Relaxed structures: amorphous Sb25Ge14S34.2Se26.8

A learned potential made each cell by melting and quenching, and set its density. DFT then relaxed only the atoms.

A cell of the glass (Ge11S27Sb20Se21), relaxed in r2SCAN-D3:
79
Lattice="13.2634 0 0 0 13.2634 0 0 0 13.2634" pbc="T T T"
S 0.936 9.767 0.153
Sb 6.963 5.667 0.4
S 10.18 10.713 0.886
S 3.216 12.322 1.033
Se 9.92 1.065 1.182
Ge 7.517 0.818 1.328
Sb 2.826 1.504 1.258
Se 8.385 7.758 1.383
Sb 11.051 8.446 1.394
Se 13.24 3.691 1.605
S 4.74 9.398 1.648
Ge 1.295 11.378 1.601
S 13.046 13.042 1.871
Se 6.537 2.823 1.972
S 1.111 7.175 2.236
Ge 10.872 12.387 2.161
Sb 4.436 7.027 2.535
Ge 1.303 5.012 3.014
Se 6.972 12.491 2.99
Ge 7.048 7.484 3.511
Se 3.415 4.458 3.629
S 9.628 4.892 3.717
S 1.521 10.514 3.673
Se 11.241 8.694 3.932
Sb 4.746 10.2 3.916
S 11.875 2.044 4.191
S 10.419 12.036 4.346
Sb 0.489 8.043 4.434
Se 2.598 0.94 4.535
Sb 6.174 1.113 4.536
S 7.078 9.46 4.517
S 3.791 7.986 4.708
Ge 11.263 4.046 4.944
Se 0.095 5.238 5.105
Sb 0.679 12.554 5.052
Ge 10.395 0.791 5.336
Sb 8.372 6.161 5.417
Se 8.355 1.868 5.755
S 6.32 4.755 5.754
S 5.476 12.58 6.3
Sb 3.448 0.553 7.025
S 10.603 3.937 7.051
Se 3.076 5.563 7.176
Se 10.214 8.535 7.243
Se 1.845 11.794 7.258
S 11.358 0.399 7.366
S 0.884 2.658 7.448
Ge 5.392 5.541 7.644
S 11.313 10.416 7.567
Ge 12.01 2.455 8
Se 6.122 7.725 8.194
Sb 3.994 9.276 8.299
Sb 7.377 11.889 8.346
Se 13.035 6.057 8.517
S 8.96 5.966 9.032
Sb 1.697 4.397 9.068
S 6.979 0.882 9.18
Sb 12.897 9.412 9.191
S 5.815 4.162 9.382
Sb 9.052 8.403 9.616
Se 5.334 10.938 9.734
Se 11.664 2.731 10.286
Se 9.129 11.516 10.373
S 13.237 11.483 10.405
Ge 7.365 5.356 10.451
Se 2.658 8.518 10.451
Se 3.135 1.359 10.6
Sb 11.677 5.519 10.662
S 11.207 8.42 10.866
Sb 8.505 0.624 11.095
Sb 2.128 10.884 11.482
S 6.498 7.021 11.619
S 0.433 6.006 12.052
Sb 1.093 1.476 12.156
Se 8.383 4.077 12.186
Sb 4.667 2.44 12.511
S 6.712 13.206 12.708
Ge 1.229 4.065 12.795
S 3.398 4.601 12.889

A cell of the glass (Ge11S27Sb20Se21), relaxed in r2SCAN-D3:
79
Lattice="13.2634 0 0 0 13.2634 0 0 0 13.2634" pbc="T T T"
Se 4.908 4.156 0.001
Ge 0.688 7.386 0.217
Se 7.232 1.643 0.26
S 10.848 0.579 0.598
Se 7.398 7.09 0.657
Se 10.58 9.621 1.035
Se 1.232 0.991 1.271
Sb 8.979 5.172 1.322
Ge 3.539 5.531 1.325
Ge 8.856 0.591 1.618
Ge 6.028 3.084 1.736
S 1.639 4.556 1.945
Ge 12.83 9.667 1.868
S 7.966 11.848 2.074
S 0.353 7.602 2.423
Se 11.847 3.579 2.608
Sb 12.145 0.984 2.706
Ge 2.206 2.578 2.744
Sb 3.248 8.819 2.743
S 1.002 11.266 2.816
S 7.378 4.292 2.992
Sb 9.187 8.871 2.997
Se 4.593 6.616 3.137
Se 10.095 6.472 3.316
S 5.432 9.883 3.321
Se 4.484 2.404 3.473
Sb 5.229 12.35 3.51
S 9.299 1.253 3.69
S 11.841 9.72 4.336
Sb 9.072 12.044 4.339
S 1.214 2.089 4.687
Ge 12.797 3.616 4.801
Sb 0.675 10.852 5.185
Se 2.388 8.774 5.335
Se 0.317 5.695 5.468
Se 3.511 12.406 5.569
Se 6.835 12.452 5.555
Sb 11.169 8.033 6.005
Sb 9.281 3.869 6.146
S 11.428 2.54 6.156
Sb 2.871 5.302 6.255
Sb 4.578 10.175 6.296
S 9.288 9.467 6.79
S 5.96 5.046 6.973
Sb 5.295 2.631 7.269
Se 10.955 12.667 7.361
S 2.841 3.269 7.57
Se 8.333 2.235 7.779
S 12.595 9.178 7.775
S 10.062 5.489 7.87
Ge 10.768 10.443 8.11
S 6.776 8.035 8.202
Sb 2.026 7.034 8.519
Se 3.716 10.217 8.794
Ge 5.871 6.113 8.929
S 7.154 11.449 9.109
S 1.876 0.325 9.202
S 0.387 5.365 9.199
Se 12.255 2.592 9.426
Ge 5.886 9.639 9.49
Sb 11.487 0.147 9.805
Se 5.516 2.013 9.771
Sb 10.071 4.109 9.89
Se 3.884 6.147 10.105
S 10.542 10.28 10.339
Sb 11.851 6.507 10.379
Ge 3.312 1.528 10.469
S 7.181 5.362 10.595
S 9.246 0.56 10.653
Sb 8.536 11.51 11.12
S 2.196 3.29 11.317
Sb 1.205 12.774 11.431
Sb 8.001 7.541 11.456
S 5.977 8.975 11.602
S 3.526 0.011 12.106
Sb 0.176 2.288 12.101
Se 0.465 9.599 12.745
Se 12.493 5.671 12.769
S 2.894 7.084 13.139

A cell of the glass (Ge11S28Sb20Se22), relaxed in r2SCAN-D3:
81
Lattice="13.3752 0 0 0 13.3752 0 0 0 13.3752" pbc="T T T"
Se 8.418 5.626 0.499
Se 4.576 6.002 0.477
S 1.942 1.93 0.612
Sb 9.619 0.156 0.681
Sb 6.109 8.092 0.888
Se 0.899 11.673 1.095
Sb 4.201 1.556 1.448
Ge 4.562 11.349 1.477
S 10.091 2.423 1.598
Se 3.769 9.128 1.701
S 6.788 11.082 1.725
Sb 0.174 5.027 1.767
S 11.627 6.542 1.972
S 10.828 12.049 2.165
S 1.48 6.709 3.069
Se 3.818 12.916 3.061
S 3.7 3.216 3.2
S 6.891 7.859 3.253
Sb 5.968 4.103 3.441
Ge 8.955 12.635 3.511
S 6.959 1.876 3.601
Ge 9.193 2.321 3.646
Ge 12.837 7.506 3.578
S 13.096 3.481 3.665
S 12.593 9.696 3.7
Ge 6.852 10.034 3.768
Sb 1.465 10.617 4.255
Se 9.435 4.523 4.516
Se 0.49 12.998 4.466
S 8.68 10.726 4.821
S 9.992 0.76 4.977
Ge 11.786 4.466 5.13
Se 5.086 10.446 5.325
Se 12.053 6.756 5.666
S 5.676 4.506 5.867
Sb 3.534 5.769 5.939
Se 4.03 0.634 6.633
Sb 6.319 12.428 6.578
Ge 0.119 12.28 6.662
Se 2.099 3.71 6.756
S 1.466 10.493 6.775
S 11.382 11.696 6.762
Se 11.966 3.15 7.058
Sb 9.439 4.011 7.883
Sb 7.876 6.743 7.925
S 4.542 6.756 7.941
S 6.89 1.877 8.24
Sb 4.568 2.885 8.207
S 0.593 0.367 8.262
Se 0.829 6.92 8.356
S 10.286 6.221 8.452
S 9.036 13.128 8.633
S 9.954 9.514 8.699
Sb 2.849 12.89 8.778
Se 5.907 11.266 8.878
Sb 0.835 4.358 9.016
Sb 10.995 11.712 9.163
Ge 2.924 6.901 9.481
Ge 7.572 12.417 10.129
Se 3.303 1.631 10.184
Ge 7.421 2.477 10.302
Se 7.113 7.665 10.265
Se 9.73 2.927 10.427
S 2.763 4.968 10.548
S 3.622 8.728 10.453
Ge 8.9 9.147 10.588
S 6.258 4.302 10.836
Se 0.23 10.666 10.825
Sb 12.443 7.626 10.956
Sb 9.416 5.66 11.381
Se 6.854 0.689 11.699
Se 11.991 5.141 11.724
S 8.416 11.031 11.68
S 10.166 8.17 12.186
Sb 2.171 9.61 12.287
S 11.566 13.368 12.417
Sb 1.698 13.305 12.619
Se 4.214 12.327 12.691
Se 0.676 7.625 12.962
Sb 12.111 11.083 13.134
Sb 6.358 4.199 13.365

A cell of the glass (Ge11S27Sb20Se21), relaxed in r2SCAN-D3:
79
Lattice="13.2634 0 0 0 13.2634 0 0 0 13.2634" pbc="T T T"
Sb 4.078 1.713 0.258
S 6.327 9.886 0.474
Sb 3.846 10.085 0.529
S 12.985 2.593 0.649
Se 11.261 10.094 0.72
Se 1.164 12.432 0.724
Se 3.361 4.091 0.949
Se 8.592 0.468 0.992
S 8.449 5.572 1.198
Sb 0.926 7.39 1.334
Se 3.523 7.704 1.578
Sb 10.854 5.189 1.692
Ge 1.295 3.55 1.934
Ge 0.031 0.809 2.002
Sb 7.521 2.517 2.383
S 5.157 1.307 2.515
S 3.846 11.479 2.539
Sb 8.881 8.396 2.647
Sb 6.252 12.224 2.826
S 0.713 5.453 2.94
Ge 11.484 11.014 2.88
S 11.465 0.023 2.995
S 1.443 1.854 3.405
S 10.263 3.42 3.354
Se 10.989 7.168 3.4
S 0.131 10.153 3.58
S 9.558 10.547 3.88
S 7.796 0.958 4.347
S 7.216 7.555 4.266
S 6.128 4.082 4.496
Sb 4.302 9.506 4.96
Se 6.448 11.141 5.329
Sb 10.249 4.638 5.497
Se 1.657 7.946 5.599
Ge 6.382 2.186 5.666
Sb 7.528 5.707 5.876
S 4.397 1.272 5.952
Sb 0.191 10.123 6.151
S 3.049 11.261 6.177
Se 11.311 8.738 6.421
Sb 9.883 1.995 6.697
S 5.051 8.14 6.915
Se 3.176 4.835 7.204
Sb 4.882 12.459 7.245
Se 1.049 1.308 7.391
Ge 3.083 7.218 7.381
Se 7.474 2.411 7.706
Sb 13.15 3.625 7.651
Se 8.453 8.29 7.87
Se 10.323 12.192 8.352
S 11.009 2.935 8.674
Sb 10.76 9.056 8.915
Sb 0.506 11.437 9.172
S 12.033 6.914 9.321
S 2.916 12.193 9.446
Ge 2.891 4.279 9.541
Se 5.954 5.961 9.479
Se 2.411 7.944 9.51
Ge 7.168 7.957 9.797
Sb 1.579 0.968 9.913
S 3.827 2.323 9.938
S 0.685 4.039 9.943
Se 5.614 9.773 10.045
Ge 9.89 12.754 10.502
Se 8.786 1.613 10.653
Sb 3.819 6.345 10.973
Se 0.375 9.975 11.315
Se 10.857 4.512 11.729
Sb 11.885 6.92 11.724
Se 8.61 7.812 11.682
S 5.694 12.904 11.714
Ge 6.72 10.922 11.764
S 8.922 11.085 11.756
S 11.608 0.058 11.883
Sb 8.415 5.223 11.99
Ge 7.332 1.047 12.373
S 0.865 6.076 12.502
S 6.105 2.886 12.731
Ge 12.623 11.544 12.72

A cell of the glass (Ge12S28Sb20Se22), relaxed in r2SCAN-D3:
82
Lattice="13.423 0 0 0 13.423 0 0 0 13.423" pbc="T T T"
Sb 7.976 4.47 0.044
Ge 2.983 1.272 0.417
Ge 11.484 5.25 0.567
Se 1.211 2.815 0.833
Se 8.018 0.592 0.932
Se 9.516 6.464 0.874
Se 0.899 10.896 0.97
Sb 12.174 1.915 1.121
Se 8.468 9.979 1.129
Sb 11.147 10.168 1.149
Se 3.7 6.319 1.981
Sb 4.501 3.848 2.164
Ge 8.583 12.064 2.208
S 3.326 0.082 2.256
S 6.893 4.181 2.267
S 12.061 4.194 2.46
Sb 0.903 12.924 2.586
Ge 6.034 7.257 2.819
Se 4.889 9.524 2.843
S 12 8.515 2.861
Se 10.858 12.057 2.902
Sb 0.882 9.32 3.112
Ge 9.779 3.589 3.263
S 7.159 12.415 3.887
S 10.812 1.656 4.189
Se 0.875 5.793 4.178
Ge 6.531 10.311 4.306
Se 8.37 8.808 4.466
Se 0.863 11.441 4.666
S 10.02 5.344 4.767
S 5.63 6.429 5.133
S 7.618 2.756 5.28
Sb 2.603 7.273 5.459
Sb 12.466 6.756 5.799
Se 0.438 1.496 6.134
Sb 5.304 3.169 6.102
S 5.723 10.135 6.378
S 4.691 0.809 6.516
Sb 11.196 1.101 6.497
Sb 6.957 8.002 6.499
S 0.715 8.556 6.507
Sb 8.645 4.519 6.618
Se 2.595 5.487 7.495
Se 8.054 13.25 7.491
Sb 13.334 4.608 7.66
Se 10.571 3.232 7.891
S 10.276 8.138 8.035
Ge 6.163 0.945 8.189
Ge 1.082 1.211 8.353
S 6.224 3.21 8.407
S 4.153 8.433 8.83
Se 11.662 11.414 8.811
S 2.184 12.702 8.766
Se 2.697 2.683 9.35
Sb 1.974 7.41 9.301
Sb 12.274 8.928 9.284
Ge 9.523 0.026 9.471
S 12.768 1.322 9.752
S 12.716 5.752 9.761
Ge 9.436 7.714 10.08
S 5.521 0.148 10.194
Ge 3.378 0.58 10.191
Se 9.022 5.391 10.287
Sb 6.525 6.237 10.364
S 7.422 8.546 10.421
Sb 3.927 10.238 10.513
Sb 13.041 12.481 10.709
S 8.621 1.798 10.913
S 8.504 11.843 10.981
S 1.652 9.549 11.199
Se 2.858 5.971 11.406
S 10.983 8.6 11.382
Sb 0.445 4.481 11.601
S 2.644 13.23 12.18
Ge 8.954 0.115 12.261
Se 11.249 3.391 12.503
Se 4.913 9.094 12.62
Se 11.395 13.088 12.712
S 6.178 5.925 12.774
Sb 2.634 8.037 13.129
S 13.286 6.279 13.214
S 4.522 2.777 13.333

A cell of the glass (Ge11S27Sb20Se22), relaxed in r2SCAN-D3:
80
Lattice="13.3233 0 0 0 13.3233 0 0 0 13.3233" pbc="T T T"
S 2.343 13.217 0.004
S 12.895 5.806 0.222
Se 12.636 2.363 0.382
S 2.496 3.261 0.395
Se 8.659 12.4 0.63
Se 0.453 9.599 0.709
S 5.628 4.853 1.105
Sb 10.057 4.178 1.435
Ge 8.505 10.185 1.483
S 3.471 10.982 2.22
Ge 2.91 13.135 2.17
S 8.35 2.556 2.267
Se 4.873 1.245 2.437
Se 3.001 6.831 2.454
Se 6.475 9.498 2.456
Sb 0.724 5.272 2.832
S 8.791 5.898 2.835
Sb 11.822 11.77 2.791
Sb 4.058 4.361 2.893
S 10.127 9.944 2.987
S 12.708 7.283 3.233
S 11.657 3.91 3.353
Se 1.129 0.405 3.577
Sb 1.326 8.711 3.625
Ge 7.932 4.079 3.838
S 7.828 12.536 4.127
Se 11.096 0.398 4.456
S 12.782 10.55 4.695
Se 5.848 4.608 4.765
Ge 10.568 5.383 4.828
Sb 6.592 10.558 4.847
Sb 5.484 1.096 4.994
Se 4.424 12.051 5.193
Ge 1.354 11.915 5.345
Ge 9.484 12.556 5.632
Sb 1.508 5.274 5.687
Se 9.079 3.697 5.845
S 3.379 2.224 5.892
S 1.615 7.694 6.01
Sb 11.768 7.481 6.537
S 9.708 10.465 6.481
Se 12.494 4.943 6.8
S 0.45 0.057 7.019
S 8.887 0.177 7.583
Se 9.431 7.042 7.684
Ge 3.994 3.236 7.823
S 4.35 5.456 7.879
Sb 2.626 0.177 8.162
Sb 5.909 8.464 8.186
Se 6.243 11.097 8.228
Ge 8.592 11.351 8.217
Se 6.116 2.287 8.397
Sb 2.348 6.769 8.857
Se 12.64 8.331 8.958
S 2.371 2.497 9.148
S 3.663 8.825 9.109
Sb 12.63 12.258 9.619
Se 12.521 1.584 9.766
Sb 9.672 3.065 9.771
Sb 10.46 7.316 10.008
S 7.118 7.695 10.124
Se 1.821 11.941 10.106
Se 11.493 4.847 10.269
Se 9.477 10.779 10.298
Ge 6.14 3.358 10.511
S 7.984 4.519 10.823
S 4.561 4.871 11
S 2.146 6.764 11.522
Sb 7.758 12.377 11.535
Ge 11.721 1.088 11.94
S 9.582 1.75 11.901
Se 5.683 10.865 11.928
Sb 0.014 7.81 12.147
S 12.098 12.267 12.13
S 5.628 1.928 12.171
Sb 0.69 4.086 12.153
Sb 6.28 8.406 12.353
Ge 4.487 3.728 12.895
Se 8.767 8.53 13.13
Sb 2.704 10.8 13.203
